Relaxed crystal structures

Hf2BTe2 (R-3m), relaxed in r2SCAN+rVV10:
{"group": "R-3m", "cell": {"a": 3.519, "c": 31.318}, "sites": [["B", "3a", 0, 0, 0], ["Hf", "6c", 0, 0, 0.3745], ["Te", "6c", 0, 0, 0.225]]}

Hf3As2Te2 (R-3m), relaxed in r2SCAN+rVV10:
{"group": "R-3m", "cell": {"a": 3.871, "c": 38.847}, "sites": [["Hf", "3a", 0, 0, 0], ["As", "6c", 0, 0, 0.2942], ["Hf", "6c", 0, 0, 0.4107], ["Te", "6c", 0, 0, 0.1239]]}

Hf2IrTe2 (R-3m), relaxed in r2SCAN+rVV10:
{"group": "R-3m", "cell": {"a": 3.933, "c": 28.665}, "sites": [["Ir", "3a", 0, 0, 0], ["Hf", "6c", 0, 0, 0.3833], ["Te", "6c", 0, 0, 0.2205]]}

Ta3As2Te2 (R-3m), relaxed in r2SCAN+rVV10:
{"group": "R-3m", "cell": {"a": 3.492, "c": 42.211}, "sites": [["Ta", "3a", 0, 0, 0], ["As", "6c", 0, 0, 0.2933], ["Ta", "6c", 0, 0, 0.0801], ["Te", "6c", 0, 0, 0.2084]]}

Ta2AsTe (R-3m), relaxed in r2SCAN+rVV10:
{"group": "R-3m", "cell": {"a": 3.426, "c": 49.136}, "sites": [["Ta", "6c", 0, 0, 0.3123], ["As", "6c", 0, 0, 0.0559], ["Ta", "6c", 0, 0, 0.2418], ["Te", "6c", 0, 0, 0.1305]]}

Hf3As2Te2 (R-3m), relaxed in r2SCAN+rVV10:
{"group": "R-3m", "cell": {"a": 3.877, "c": 39.83}, "sites": [["Hf", "3a", 0, 0, 0], ["As", "6c", 0, 0, 0.3728], ["Hf", "6c", 0, 0, 0.0794], ["Te", "6c", 0, 0, 0.2095]]}

Hf2TaAs2Te2 (R-3m), relaxed in r2SCAN+rVV10:
{"group": "R-3m", "cell": {"a": 3.829, "c": 39.418}, "sites": [["Ta", "3a", 0, 0, 0], ["As", "6c", 0, 0, 0.3706], ["Hf", "6c", 0, 0, 0.0784], ["Te", "6c", 0, 0, 0.2095]]}
